Relaxed point defects in CdGa2SnAs4 (I-42m)

Each is one defect in a periodic cell, named by the atoms that it adds and removes. Nearby atoms may have rearranged, and its site needn't be the most stable one. Unless it was free, the lattice is the bulk crystal's, which may come from another functional.

One interstitial As atom (As25Cd6Ga12Sn6, charge -3), relaxed in r2SCAN:
49
Lattice="2.9386 -8.8159 -5.8909 2.9386 8.8159 -5.8909 8.8159 -2.9386 5.8909" pbc="T T T"
Cd 5.925 -0.239 -11.521
Ga 5.872 2.855 -8.727
Ga 6.059 -2.947 -8.554
As 4.587 -4.639 -7.343
As 7.513 -1.433 -7.267
As 4.29 1.738 -7.183
Cd 3.066 -3.086 -5.931
Sn 11.832 -0.1 -5.895
Sn 5.833 0.05 -5.949
Sn 5.881 5.875 -5.875
Sn 6.044 -5.987 -5.757
Cd 8.925 -3.08 -5.762
As 7.348 1.391 -4.351
As 4.285 4.444 -4.366
As 10.455 -1.605 -4.265
As 4.438 -1.503 -4.335
As 4.474 -7.397 -4.204
As 7.3 -4.348 -4.16
As 13.281 -4.551 -3.942
Ga 8.867 -0.114 -3.065
Ga 5.756 2.874 -3.124
Ga 8.905 -5.766 -3.005
Ga 2.962 -0.116 -2.967
Ga 11.783 2.838 -3
Ga 5.962 -8.847 -2.894
Ga 5.834 -2.892 -2.899
Ga 12.023 -2.865 -2.747
As 7.006 4.627 -2.041
As 10.048 1.607 -1.824
As 7.518 -7.38 -1.627
As 10.428 -4.442 -1.573
As 1.456 -1.534 -1.588
As 7.449 -1.524 -1.585
As 4.432 1.38 -1.647
As 4.428 -4.418 -1.54
As 10.245 -10.615 -1.445
Sn 9.053 3.795 -0.604
Cd 6.128 0.131 -0.065
Cd 5.942 -5.976 -0.04
Sn 8.902 -3.049 -0.032
Cd 10.874 0.704 0.442
As 7.066 2.378 0.817
As 4.476 -1.298 1.424
As 7.372 -4.446 1.535
As 10.365 -7.434 1.581
As 10.343 -1.635 1.604
As 8.936 1.734 2.141
Ga 5.799 -2.894 2.737
Ga 8.814 -0.406 3.127

One interstitial Cd atom (As24Cd7Ga12Sn6, charge +2), relaxed in r2SCAN:
49
Lattice="2.9386 -8.8159 -5.8909 2.9386 8.8159 -5.8909 8.8159 -2.9386 5.8909" pbc="T T T"
Ga 5.885 -2.938 -8.847
Ga 8.693 -0.034 -8.844
Ga 5.873 2.917 -8.84
As 4.411 1.473 -7.478
As 4.46 -4.37 -7.424
As 7.31 -1.489 -7.447
Sn 5.774 5.769 -6.042
Sn 5.905 -5.866 -5.879
Cd 2.951 -2.932 -5.871
Cd 8.808 -2.939 -5.884
Sn 5.848 -0.004 -5.898
Sn 11.747 -0.01 -5.764
Cd 8.701 3.018 -5.809
Cd 3.028 8.691 -5.799
As 4.406 -7.323 -4.325
As 7.339 -4.388 -4.289
As 13.192 -4.423 -4.281
As 4.408 -1.457 -4.295
As 10.252 -1.495 -4.271
As 7.324 1.433 -4.306
As 4.398 4.4 -4.311
Cd 8.815 -8.829 -3.078
Ga 5.887 -2.9 -2.954
Ga 2.959 0.013 -2.953
Ga 5.873 2.917 -2.98
Ga 8.778 5.768 -2.975
Ga 8.859 -5.732 -2.91
Ga 11.755 -2.917 -2.932
Ga 8.806 0.006 -2.942
As 4.423 -4.419 -1.648
As 1.452 -1.465 -1.649
As 7.361 -1.466 -1.576
As 4.396 1.497 -1.589
As 10.315 1.458 -1.624
As 7.299 4.393 -1.593
As 10.325 -10.326 -1.515
As 7.317 -7.314 -1.522
As 10.322 -4.353 -1.519
Cd 5.882 0.026 -0.069
Sn 8.904 3.009 -0.128
Sn 8.82 -2.902 0.014
Cd 11.751 -0.007 -0.004
As 4.255 -1.603 1.517
As 10.315 -7.342 1.604
As 7.37 -4.411 1.56
As 10.299 -1.465 1.596
As 7.491 1.623 1.584
Ga 8.819 -5.889 2.906
Ga 8.952 0.043 2.977

One interstitial Ga atom (As24Cd6Ga13Sn6, charge +3), relaxed in r2SCAN:
49
Lattice="2.9386 -8.8159 -5.8909 2.9386 8.8159 -5.8909 8.8159 -2.9386 5.8909" pbc="T T T"
Ga 5.885 -2.926 -8.853
Ga 8.622 -0.045 -8.862
Ga 5.866 2.914 -8.846
As 4.415 1.482 -7.475
As 4.478 -4.348 -7.402
As 7.293 -1.492 -7.435
Sn 5.907 -5.868 -5.871
Cd 2.953 -2.921 -5.855
Cd 8.794 -2.938 -5.881
Sn 5.841 0.003 -5.893
Cd 2.971 2.957 -5.885
Cd 8.732 2.99 -5.854
Sn 11.736 -0.019 -5.752
Cd 2.963 8.671 -5.841
As 4.362 -7.335 -4.366
As 7.329 -4.38 -4.283
As 13.145 -4.444 -4.283
As 10.236 -1.503 -4.269
As 4.411 -1.447 -4.284
As 7.346 1.434 -4.324
As 4.435 4.435 -4.304
Ga 8.814 -8.839 -3.117
Ga 5.889 2.913 -2.991
Ga 8.766 5.697 -2.97
Ga 8.867 -5.672 -2.893
Ga 5.887 -2.886 -2.948
Ga 11.753 -2.899 -2.921
Ga 2.972 0.019 -2.938
Ga 8.804 0.009 -2.939
As 7.41 -7.413 -1.654
As 4.438 -4.425 -1.661
As 1.454 -1.464 -1.656
As 10.233 -10.245 -1.637
As 7.364 -1.46 -1.557
As 10.315 1.443 -1.614
As 4.409 1.506 -1.577
As 7.28 4.369 -1.565
As 10.333 -4.326 -1.494
Sn 2.872 -3.023 -0.157
Cd 5.878 0.025 -0.057
Sn 8.87 2.956 -0.12
Sn 8.832 -2.878 0.036
As 7.385 -4.433 1.541
As 10.312 -7.344 1.597
As 4.287 -1.579 1.608
As 10.331 -1.447 1.604
As 7.456 1.591 1.69
Ga 8.817 -5.906 2.913
Ga 9.009 0.06 2.99

One interstitial Ga atom (As24Cd6Ga13Sn6, charge +2, atomic moments summing to 0.6 μB), relaxed in r2SCAN:
49
Lattice="2.9386 -8.8159 -5.8909 2.9386 8.8159 -5.8909 8.8159 -2.9386 5.8909" pbc="T T T"
Ga 8.672 -0.023 -8.862
Ga 5.883 -2.934 -8.847
Ga 5.875 2.928 -8.835
As 7.308 -1.483 -7.452
As 4.417 1.477 -7.473
As 4.451 -4.366 -7.43
Sn 5.799 5.791 -5.998
Sn 5.902 -5.858 -5.882
Cd 2.946 -2.932 -5.864
Cd 8.814 -2.93 -5.895
Sn 5.85 -0.003 -5.892
Sn 11.751 -0.006 -5.758
Cd 8.74 2.973 -5.848
Cd 2.985 8.732 -5.839
As 4.384 -7.306 -4.342
As 7.337 -4.373 -4.299
As 13.196 -4.414 -4.285
As 4.408 -1.459 -4.289
As 10.257 -1.495 -4.269
As 7.335 1.437 -4.31
As 4.4 4.401 -4.304
Ga 8.807 -8.835 -3.059
Ga 5.877 2.917 -2.983
Ga 8.785 5.743 -2.98
Ga 8.852 -5.724 -2.918
Ga 5.884 -2.902 -2.949
Ga 11.765 -2.914 -2.927
Ga 2.958 0.005 -2.942
Ga 8.809 0.009 -2.94
As 10.27 -10.288 -1.585
As 7.362 -7.361 -1.593
As 4.432 -4.416 -1.625
As 1.46 -1.462 -1.621
As 7.37 -1.473 -1.575
As 4.394 1.502 -1.59
As 10.303 1.462 -1.605
As 7.3 4.383 -1.588
As 10.326 -4.354 -1.526
Cd 5.877 0.018 -0.088
Sn 8.878 2.989 -0.09
Sn 8.824 -2.911 0.018
Cd 11.753 -0.005 -0.004
As 10.309 -7.336 1.617
As 7.379 -4.436 1.552
As 4.322 -1.537 1.557
As 10.311 -1.478 1.594
As 7.42 1.551 1.615
Ga 8.817 -5.887 2.932
Ga 8.957 0.031 2.971

One interstitial Sn atom (As24Cd6Ga12Sn7, charge +4), loosely relaxed in r2SCAN:
49
Lattice="2.9386 -8.8159 -5.8909 2.9386 8.8159 -5.8909 8.8159 -2.9386 5.8909" pbc="T T T"
Ga 5.856 2.896 -8.861
Ga 5.889 -2.933 -8.847
Ga 8.567 -0.053 -8.828
As 4.418 1.48 -7.476
As 7.275 -1.511 -7.404
As 4.515 -4.327 -7.343
Cd 8.791 -2.95 -5.87
Sn 5.827 0.002 -5.885
Cd 2.984 2.956 -5.892
Sn 5.914 -5.865 -5.822
Cd 2.961 -2.91 -5.825
Cd 8.667 3.028 -5.833
Cd 2.977 8.597 -5.798
Sn 11.739 -0.027 -5.74
As 4.351 -7.356 -4.367
As 13.117 -4.473 -4.258
As 7.343 -4.379 -4.257
As 10.238 -1.513 -4.274
As 4.413 -1.436 -4.264
As 7.339 1.424 -4.321
As 4.441 4.446 -4.315
As 10.541 -7.085 -4.1
Sn 8.822 -8.817 -3.278
Ga 5.888 -2.883 -2.954
Ga 8.819 0.012 -2.957
Ga 5.893 2.919 -3.015
Ga 8.765 5.637 -2.97
Ga 11.75 -2.888 -2.912
Ga 2.964 0.029 -2.945
Ga 8.87 -5.599 -2.81
As 4.431 -4.433 -1.7
As 1.422 -1.453 -1.699
As 10.258 -10.277 -1.61
As 7.387 -7.375 -1.603
As 7.413 -1.494 -1.586
As 10.337 1.426 -1.636
As 4.364 1.564 -1.607
As 7.262 4.358 -1.561
As 10.361 -4.286 -1.436
Cd 5.845 0.001 -0.279
Sn 2.815 -3.057 -0.247
Sn 8.901 2.961 -0.177
Sn 8.846 -2.852 0.075
As 7.385 -4.441 1.518
As 10.317 -7.353 1.589
As 4.179 -1.681 1.622
As 10.347 -1.416 1.616
Ga 8.807 -5.919 2.88
Ga 9.082 0.057 3.068

One interstitial Sn atom (As24Cd6Ga12Sn7, charge +2), loosely relaxed in r2SCAN:
49
Lattice="2.9386 -8.8159 -5.8909 2.9386 8.8159 -5.8909 8.8159 -2.9386 5.8909" pbc="T T T"
Cd 5.917 -0.036 -11.733
Ga 6.014 -2.761 -8.662
As 4.584 1.325 -7.629
As 4.416 -4.41 -7.396
As 7.495 -1.353 -7.385
Cd 3.124 2.716 -6.167
Sn 5.921 -5.9 -5.882
Cd 8.813 -2.927 -5.791
Sn 5.924 -0.001 -5.846
Sn 11.715 0.02 -5.85
As 4.434 -7.336 -4.315
As 7.353 -4.436 -4.279
As 13.176 -4.418 -4.319
As 4.435 -1.48 -4.309
As 10.286 -1.441 -4.256
As 7.364 1.49 -4.29
As 4.414 4.458 -4.347
Ga 5.947 -8.74 -2.963
Ga 3.004 -5.833 -2.983
Ga 5.889 -2.954 -2.955
Ga 11.725 -2.953 -2.961
Ga 5.829 2.899 -2.996
Ga 8.839 -5.859 -2.912
Ga 2.99 -0.024 -2.941
Ga 8.779 -0.016 -2.927
As 7.158 4.523 -1.725
As 7.381 -7.31 -1.563
As 4.424 -4.395 -1.58
As 10.295 -4.388 -1.568
As 7.323 -1.479 -1.587
As 1.466 -1.443 -1.61
As 4.411 1.473 -1.6
As 10.219 1.515 -1.588
As 10.148 -10.417 -1.455
Sn 8.592 3.1 -0.161
Sn 2.956 -2.889 -0.061
Cd 5.881 -5.865 -0.002
Cd 11.717 -5.848 0.04
Sn 8.776 -2.95 -0.029
Cd 5.878 0.007 -0.024
Sn 10.368 1.366 1.462
As 10.275 -7.357 1.608
As 7.344 -4.405 1.592
As 10.265 -1.523 1.604
As 4.395 -1.436 1.554
As 7.333 1.45 1.608
Ga 8.828 -5.863 2.946
Ga 5.832 -2.936 2.871
Ga 8.66 -0.175 3.145

One interstitial Sn atom (As24Cd6Ga12Sn7, charge +3, atomic moments summing to 0.6 μB), loosely relaxed in r2SCAN:
49
Lattice="2.9386 -8.8159 -5.8909 2.9386 8.8159 -5.8909 8.8159 -2.9386 5.8909" pbc="T T T"
Ga 5.888 -2.939 -8.851
Ga 8.624 -0.026 -8.844
Ga 5.87 2.918 -8.834
As 4.42 1.477 -7.471
As 4.477 -4.349 -7.401
As 7.296 -1.497 -7.439
Sn 5.733 5.731 -6.069
Sn 5.914 -5.854 -5.867
Cd 2.952 -2.929 -5.855
Cd 8.815 -2.925 -5.886
Sn 5.837 -0.01 -5.892
Cd 8.666 3.025 -5.792
Cd 3.04 8.676 -5.78
Sn 11.753 -0.009 -5.718
As 4.39 -7.299 -4.338
As 7.34 -4.364 -4.293
As 13.185 -4.422 -4.268
As 4.409 -1.461 -4.283
As 10.25 -1.502 -4.261
As 7.32 1.419 -4.306
As 4.387 4.387 -4.308
Sn 8.815 -8.817 -3.124
Ga 5.886 -2.897 -2.953
Ga 5.873 2.908 -2.996
Ga 8.775 5.701 -2.989
Ga 8.866 -5.656 -2.892
Ga 11.766 -2.9 -2.921
Ga 2.963 0 -2.946
Ga 8.81 0.011 -2.944
As 4.431 -4.423 -1.65
As 1.442 -1.462 -1.65
As 7.391 -1.488 -1.585
As 4.374 1.521 -1.602
As 10.321 1.452 -1.626
As 7.277 4.384 -1.596
As 10.314 -10.328 -1.53
As 7.329 -7.309 -1.523
As 10.348 -4.33 -1.496
Cd 5.84 -0.017 -0.187
Sn 8.931 3.034 -0.16
Sn 8.827 -2.902 0.031
Cd 11.744 -0.02 -0.008
As 7.383 -4.439 1.544
As 4.233 -1.612 1.52
As 10.326 -7.335 1.617
As 10.318 -1.48 1.6
As 7.519 1.653 1.616
Ga 8.818 -5.897 2.909
Ga 9.025 0.047 2.993

One interstitial Sn atom (As24Cd6Ga12Sn7, charge +1, atomic moments summing to 0.6 μB), relaxed in r2SCAN:
49
Lattice="2.9386 -8.8159 -5.8909 2.9386 8.8159 -5.8909 8.8159 -2.9386 5.8909" pbc="T T T"
Ga 5.987 -2.775 -8.667
As 4.581 1.331 -7.619
As 4.409 -4.419 -7.387
As 7.485 -1.363 -7.384
Cd 3.111 2.731 -6.167
Sn 5.92 -5.904 -5.884
Cd 8.819 -2.931 -5.798
Sn 5.93 0.003 -5.847
Sn 11.72 0.013 -5.848
Cd 2.987 8.77 -5.839
As 4.442 -7.341 -4.306
As 7.356 -4.432 -4.282
As 13.17 -4.41 -4.321
As 4.448 -1.485 -4.311
As 10.279 -1.435 -4.253
As 7.362 1.497 -4.286
As 4.413 4.459 -4.339
Ga 5.942 -8.756 -2.956
Ga 3.009 -5.84 -2.982
Ga 5.897 -2.951 -2.963
Ga 11.72 -2.953 -2.968
Ga 5.808 2.894 -3.001
Ga 8.815 -5.866 -2.913
Ga 2.987 -0.05 -2.949
Ga 8.783 -0.001 -2.931
As 7.155 4.534 -1.744
As 4.436 -4.39 -1.584
As 10.287 -4.388 -1.571
As 1.474 -1.456 -1.604
As 7.332 -1.466 -1.586
As 4.406 1.459 -1.596
As 10.233 1.539 -1.595
As 7.372 -7.319 -1.549
As 10.147 -10.433 -1.442
Sn 8.578 3.101 -0.17
Sn 2.962 -2.898 -0.056
Cd 5.879 -5.861 0.007
Cd 11.72 -5.845 0.031
Sn 8.79 -2.936 -0.03
Cd 5.896 0.025 -0.014
As 4.404 -1.421 1.548
Sn 10.352 1.37 1.469
As 10.291 -7.359 1.603
As 7.352 -4.39 1.589
As 10.289 -1.529 1.614
As 7.334 1.468 1.639
Ga 8.828 -5.866 2.928
Ga 5.825 -2.933 2.864
Ga 8.651 -0.19 3.135

As in place of one Cd atom (As25Cd5Ga12Sn6, charge +3), relaxed in r2SCAN:
48
Lattice="2.9386 -8.8159 -5.8909 2.9386 8.8159 -5.8909 8.8159 -2.9386 5.8909" pbc="T T T"
As 5.881 0.005 -11.766
Ga 5.978 -2.906 -8.853
Ga 8.83 -0.083 -8.825
Ga 5.786 2.954 -8.838
As 4.413 -4.324 -7.511
As 4.403 1.468 -7.47
As 7.338 -1.458 -7.428
Sn 5.898 -5.833 -6.007
Cd 8.758 -3.003 -5.866
Sn 5.833 -0.001 -5.862
Cd 8.795 2.909 -5.933
Cd 2.946 2.95 -5.894
Sn 11.697 0.014 -5.812
Sn 5.92 5.85 -5.807
As 4.385 -7.366 -4.396
As 13.256 -4.365 -4.386
As 7.271 -4.471 -4.267
As 4.359 -1.479 -4.268
As 10.219 -1.49 -4.311
As 7.337 1.462 -4.324
As 4.418 4.389 -4.296
Ga 8.833 -5.875 -2.955
Ga 11.734 -2.85 -2.954
Ga 8.764 -0.013 -2.959
Ga 5.903 2.922 -2.969
Ga 5.86 -2.922 -2.938
Ga 2.957 0.085 -2.943
Ga 11.654 2.946 -2.945
Ga 8.836 5.778 -2.933
As 7.372 -7.374 -1.628
As 4.372 -4.399 -1.617
As 10.306 -4.401 -1.629
As 7.334 -1.48 -1.58
As 10.275 1.422 -1.607
As 4.451 1.473 -1.577
As 7.319 4.393 -1.571
As 10.344 -10.311 -1.5
As 1.435 -1.414 -1.489
Sn 8.814 2.899 -0.081
Cd 11.733 -5.851 -0.006
Sn 8.837 -2.934 -0.038
Cd 5.93 0.023 0.013
As 7.347 -4.414 1.532
As 10.257 -7.295 1.599
As 4.483 -1.472 1.622
As 10.294 -1.475 1.569
As 7.398 1.485 1.622
Ga 8.923 0.018 2.93

Cd in place of one As atom (As23Cd7Ga12Sn6, charge +1), loosely relaxed in r2SCAN:
48
Lattice="2.9386 -8.8159 -5.8909 2.9386 8.8159 -5.8909 8.8159 -2.9386 5.8909" pbc="T T T"
Ga 5.936 -2.873 -8.86
Ga 8.938 -0.2 -8.538
Ga 5.643 3.063 -8.505
As 4.445 -4.331 -7.591
As 7.353 -1.551 -7.323
As 4.319 1.429 -7.321
Sn 5.694 -6.036 -6.109
Sn 5.91 0.004 -5.815
Sn 11.773 0.002 -5.798
Cd 2.896 3.033 -5.782
Cd 8.806 -3.086 -5.743
As 7.179 -4.589 -4.358
As 13.316 -4.283 -4.296
As 4.415 -1.504 -4.332
As 10.274 -1.476 -4.264
As 7.399 1.493 -4.291
As 4.475 4.479 -4.294
Cd 4.417 -7.323 -3.985
Ga 8.787 -5.887 -3.007
Ga 5.887 -2.987 -2.999
Ga 3.031 0.044 -3.006
Ga 5.964 3.007 -2.968
Ga 11.743 -2.934 -2.92
Ga 8.819 0.011 -2.916
As 4.478 1.531 -1.689
As 10.318 -10.145 -1.592
As 10.255 -4.441 -1.611
As 7.334 -1.499 -1.608
As 1.598 -1.434 -1.606
As 10.322 1.512 -1.583
As 7.397 4.486 -1.576
As 7.411 -7.355 -1.533
As 4.413 -4.381 -1.531
Cd 11.78 -5.899 -0.061
Cd 5.905 0.072 -0.076
Cd 5.922 -5.865 0.008
Sn 8.834 -2.928 -0.029
Sn 8.893 3.028 -0.018
Sn 2.997 -2.866 0.056
As 7.383 1.542 1.512
As 10.332 -7.322 1.634
As 7.377 -4.367 1.596
As 10.268 -1.474 1.596
As 4.466 -1.372 1.603
Ga 8.843 0.102 2.876
Ga 8.851 -5.814 2.976
Ga 5.941 -2.875 2.974
Cd 8.796 -2.956 5.691

Cd in place of one As atom (As23Cd7Ga12Sn6, charge -1), relaxed in r2SCAN:
48
Lattice="2.9386 -8.8159 -5.8909 2.9386 8.8159 -5.8909 8.8159 -2.9386 5.8909" pbc="T T T"
Ga 5.942 -2.863 -8.83
Ga 8.853 -0.182 -8.85
Ga 5.705 2.921 -8.826
As 4.441 -4.333 -7.58
As 7.402 -1.553 -7.356
As 4.305 1.48 -7.338
Sn 5.704 -6.043 -6.095
Sn 5.897 -0.003 -5.9
Cd 8.779 -3.069 -5.752
Sn 11.729 0.052 -5.824
Cd 2.895 2.996 -5.775
As 7.191 -4.586 -4.35
As 13.283 -4.301 -4.278
As 4.421 -1.494 -4.347
As 10.28 -1.479 -4.274
As 7.397 1.476 -4.343
As 4.465 4.48 -4.299
Cd 4.436 -7.344 -4.073
Ga 8.745 -5.918 -2.967
Ga 5.851 -3.015 -2.985
Ga 3.022 0.032 -2.997
Ga 5.971 2.986 -3.002
Ga 11.74 -2.914 -2.88
Ga 8.814 0.007 -2.938
As 4.486 1.533 -1.697
As 10.28 -10.158 -1.582
As 7.34 -7.436 -1.609
As 4.329 -4.421 -1.611
As 10.24 -4.445 -1.608
As 7.327 -1.502 -1.619
As 1.577 -1.44 -1.595
As 10.301 1.505 -1.562
As 7.388 4.459 -1.568
Cd 5.892 -5.874 -0.095
Cd 5.868 0.034 -0.059
Cd 11.746 -5.919 -0.03
Sn 3.026 -2.904 0.021
Sn 8.818 -2.934 -0.022
Sn 8.86 3.001 0.01
As 7.35 1.513 1.535
As 10.234 -7.281 1.636
As 7.352 -4.41 1.561
As 4.533 -1.504 1.606
As 10.242 -1.478 1.62
Ga 5.953 -2.94 2.95
Ga 8.819 0.083 2.917
Ga 8.812 -5.814 2.956
Cd 8.747 -2.979 5.696

Cd in place of one As atom (As23Cd7Ga12Sn6, charge -3), relaxed in r2SCAN:
48
Lattice="2.9386 -8.8159 -5.8909 2.9386 8.8159 -5.8909 8.8159 -2.9386 5.8909" pbc="T T T"
Ga 5.879 -2.887 -8.859
Ga 8.828 -0.079 -8.886
Ga 5.809 2.928 -8.86
As 4.443 -4.384 -7.553
As 7.366 -1.535 -7.418
As 4.339 1.473 -7.391
Sn 5.788 -5.947 -5.921
Cd 2.966 -2.982 -5.894
Sn 5.887 -0.016 -5.915
Cd 8.878 -2.942 -5.836
As 7.36 -4.417 -4.348
As 13.218 -4.368 -4.35
As 4.433 -1.472 -4.306
As 10.35 -1.416 -4.301
As 7.38 1.467 -4.349
As 4.445 4.473 -4.333
Cd 4.363 -7.401 -4.193
Ga 5.899 -2.992 -2.962
Ga 8.835 0.011 -2.95
Ga 5.91 2.951 -3.003
Ga 8.742 -5.89 -2.936
Ga 11.763 -2.929 -2.923
Ga 2.962 0.016 -2.949
As 4.432 1.532 -1.652
As 10.282 -10.299 -1.587
As 7.342 -7.421 -1.591
As 4.353 -4.389 -1.603
As 10.283 -4.431 -1.594
As 7.35 -1.469 -1.593
As 1.458 -1.444 -1.607
As 10.275 1.511 -1.567
As 7.374 4.398 -1.589
Cd 5.881 -5.871 -0.095
Sn 8.894 -8.738 0.005
Sn 2.995 -2.86 -0.022
Sn 8.83 -2.938 -0.019
Cd 0.02 0.03 -0.036
Cd 5.8 -0.015 -0.025
Sn 8.774 2.919 0.049
Cd 11.723 0.034 0.06
As 7.344 -4.421 1.54
As 10.253 -1.47 1.609
As 7.276 1.436 1.593
As 10.263 -7.286 1.662
As 4.465 -1.534 1.657
Ga 8.806 -5.835 2.931
Ga 5.929 -2.97 2.937
Ga 8.788 0.013 2.965

Cd in place of one As atom (As23Cd7Ga12Sn6, charge -2, atomic moments summing to 0.5 μB), loosely relaxed in r2SCAN:
48
Lattice="2.9386 -8.8159 -5.8909 2.9386 8.8159 -5.8909 8.8159 -2.9386 5.8909" pbc="T T T"
Ga 5.901 -2.878 -8.851
Ga 8.84 -0.134 -8.867
Ga 5.751 2.922 -8.854
As 4.443 -4.362 -7.563
As 7.379 -1.548 -7.392
As 4.323 1.477 -7.366
Sn 5.756 -5.989 -5.999
Cd 2.955 -2.977 -5.909
Sn 5.893 -0.009 -5.91
Cd 8.835 -2.997 -5.798
Cd 2.898 2.978 -5.804
As 7.286 -4.49 -4.349
As 13.239 -4.34 -4.317
As 4.432 -1.484 -4.326
As 10.316 -1.446 -4.286
As 7.389 1.474 -4.349
As 4.45 4.472 -4.318
Cd 4.39 -7.386 -4.144
Ga 5.883 -2.998 -2.97
Ga 2.994 0.019 -2.971
Ga 5.935 2.964 -3.005
Ga 8.745 -5.9 -2.949
Ga 11.751 -2.924 -2.901
Ga 8.825 0.012 -2.947
As 4.459 1.53 -1.672
As 10.277 -10.229 -1.585
As 7.34 -7.429 -1.601
As 4.34 -4.406 -1.614
As 10.263 -4.437 -1.598
As 7.344 -1.481 -1.602
As 1.518 -1.441 -1.595
As 10.289 1.507 -1.566
As 7.377 4.424 -1.581
Cd 5.885 -5.87 -0.099
Sn 8.84 -8.75 0.036
Sn 3.009 -2.89 -0.001
Sn 8.825 -2.936 -0.018
Cd 5.835 0.009 -0.04
Sn 8.814 2.957 0.026
As 10.247 -7.275 1.644
As 7.349 -4.416 1.551
As 4.501 -1.522 1.629
As 10.248 -1.475 1.619
As 7.312 1.476 1.566
Ga 8.811 -5.82 2.948
Ga 5.939 -2.96 2.944
Ga 8.801 0.047 2.944
Cd 8.805 -2.924 5.8

Cd in place of one Ga atom (As24Cd7Ga11Sn6, charge -1), relaxed in r2SCAN:
48
Lattice="2.9386 -8.8159 -5.8909 2.9386 8.8159 -5.8909 8.8159 -2.9386 5.8909" pbc="T T T"
Ga 5.879 -2.943 -8.84
Cd 5.878 2.935 -8.835
As 4.421 -4.419 -7.466
As 7.341 -1.464 -7.483
As 4.32 1.367 -7.408
Sn 5.894 -5.916 -5.91
Cd 8.807 -2.938 -5.889
Sn 5.842 -0.038 -5.886
As 4.483 -7.438 -4.389
As 7.327 -4.417 -4.311
As 13.209 -4.416 -4.304
As 4.422 -1.506 -4.279
As 10.292 -1.465 -4.311
As 7.345 1.449 -4.33
As 4.424 4.419 -4.322
Ga 5.887 -8.834 -2.987
Ga 8.779 -5.893 -2.953
Ga 8.844 0.022 -2.955
Ga 5.903 2.941 -2.982
Ga 11.723 -2.967 -2.927
Ga 5.919 -2.919 -2.9
Ga 2.954 -0.011 -2.947
As 10.27 -10.266 -1.556
As 7.305 -7.357 -1.606
As 10.241 -4.424 -1.6
As 1.49 -1.491 -1.596
As 7.394 -1.435 -1.58
As 4.438 1.481 -1.618
As 10.304 1.494 -1.588
As 7.351 4.404 -1.584
As 4.496 -4.323 -1.514
Sn 8.78 -8.779 -0.016
Cd 5.898 -5.863 0.02
Cd 11.742 -5.864 -0.015
Sn 2.977 -2.921 0.002
Sn 8.818 -2.936 0.002
Cd 5.877 0 -0.005
Cd 11.739 -0.017 0.017
Sn 8.816 2.931 -0.004
As 10.189 -7.272 1.516
As 7.341 -4.372 1.608
As 4.425 -1.474 1.605
As 10.268 -1.477 1.615
As 7.347 1.468 1.592
Ga 8.815 -5.845 2.91
Ga 5.882 -2.921 2.963
Ga 8.808 -0.002 2.966
Cd 8.822 -2.973 5.862

Cd in place of one Sn atom (As24Cd7Ga12Sn5, charge -2), relaxed in r2SCAN:
48
Lattice="2.9386 -8.8159 -5.8909 2.9386 8.8159 -5.8909 8.8159 -2.9386 5.8909" pbc="T T T"
Ga 5.955 -2.936 -8.844
Ga 8.807 -0.067 -8.85
Ga 5.807 2.922 -8.834
As 4.429 -4.388 -7.476
As 7.324 -1.447 -7.506
As 4.423 1.434 -7.504
Sn 5.87 -5.885 -5.893
Cd 2.968 -2.898 -5.863
Cd 8.756 -2.911 -5.939
Cd 14.672 -2.944 -5.855
Cd 5.869 -0.012 -5.895
Sn 11.723 0.003 -5.901
Cd 2.985 2.882 -5.931
Sn 5.88 5.836 -5.893
Cd 8.784 2.884 -5.826
As 4.411 -7.341 -4.296
As 7.321 -4.4 -4.299
As 13.206 -4.423 -4.273
As 4.424 -1.458 -4.276
As 10.234 -1.456 -4.329
As 7.314 1.429 -4.276
As 4.43 4.356 -4.31
Ga 11.751 -2.866 -2.959
Ga 8.809 0.061 -2.952
Ga 8.807 -5.862 -2.941
Ga 5.806 -2.941 -2.937
Ga 2.954 -0.065 -2.939
Ga 5.953 2.925 -2.948
Ga 11.761 2.932 -2.942
As 10.288 -10.269 -1.58
As 7.326 -7.353 -1.603
As 4.395 -4.462 -1.567
As 10.296 -4.388 -1.593
As 7.365 -1.487 -1.604
As 4.402 1.486 -1.591
As 10.305 1.472 -1.552
As 7.363 4.427 -1.553
As 1.456 -1.483 -1.546
Sn 8.825 -2.93 -0.003
Cd 5.894 -0.001 -0.038
Sn 8.833 2.949 0.001
As 10.267 -7.337 1.552
As 7.36 -4.405 1.583
As 4.43 -1.487 1.55
As 10.302 -1.485 1.603
As 7.349 1.475 1.581
Ga 5.885 -2.94 2.942
Ga 8.84 0.012 2.945

Cd in place of one Sn atom (As24Cd7Ga12Sn5, charge -1, atomic moments summing to 0.6 μB), relaxed in r2SCAN:
48
Lattice="2.9386 -8.8159 -5.8909 2.9386 8.8159 -5.8909 8.8159 -2.9386 5.8909" pbc="T T T"
Ga 5.902 -2.949 -8.864
Ga 5.847 2.933 -8.86
As 7.295 -1.414 -7.566
As 4.459 1.394 -7.555
As 4.415 -4.392 -7.475
Sn 5.881 -5.874 -5.907
Cd 2.962 -2.903 -5.858
Cd 8.725 -2.88 -5.911
Cd 14.676 -2.944 -5.873
Sn 11.732 0.002 -5.908
Cd 3.012 2.85 -5.905
Sn 5.879 5.84 -5.896
Cd 5.879 -0.003 -5.811
Cd 8.801 2.896 -5.832
As 4.416 -7.336 -4.325
As 7.314 -4.398 -4.297
As 13.2 -4.42 -4.3
As 4.41 -1.472 -4.266
As 10.238 -1.443 -4.327
As 7.345 1.458 -4.258
As 4.437 4.36 -4.305
Ga 5.89 -8.838 -2.988
Ga 11.726 -2.905 -2.978
Ga 8.81 -5.856 -2.944
Ga 5.808 -2.942 -2.929
Ga 2.951 -0.063 -2.931
Ga 8.809 0.048 -2.93
Ga 5.937 2.925 -2.929
As 10.292 -10.271 -1.584
As 7.333 -7.345 -1.599
As 4.4 -4.463 -1.56
As 10.292 -4.395 -1.583
As 7.358 -1.488 -1.595
As 4.402 1.478 -1.589
As 7.344 4.443 -1.554
As 1.457 -1.486 -1.546
As 10.321 1.455 -1.546
Sn 8.819 -2.933 0
Cd 5.892 -0.001 -0.033
Sn 8.818 2.936 0.008
As 10.266 -7.345 1.56
As 7.361 -4.409 1.593
As 4.427 -1.491 1.554
As 10.301 -1.494 1.603
As 7.341 1.471 1.587
Ga 5.889 -2.934 2.944
Ga 8.839 0.009 2.939
Ga 8.83 -5.885 2.953
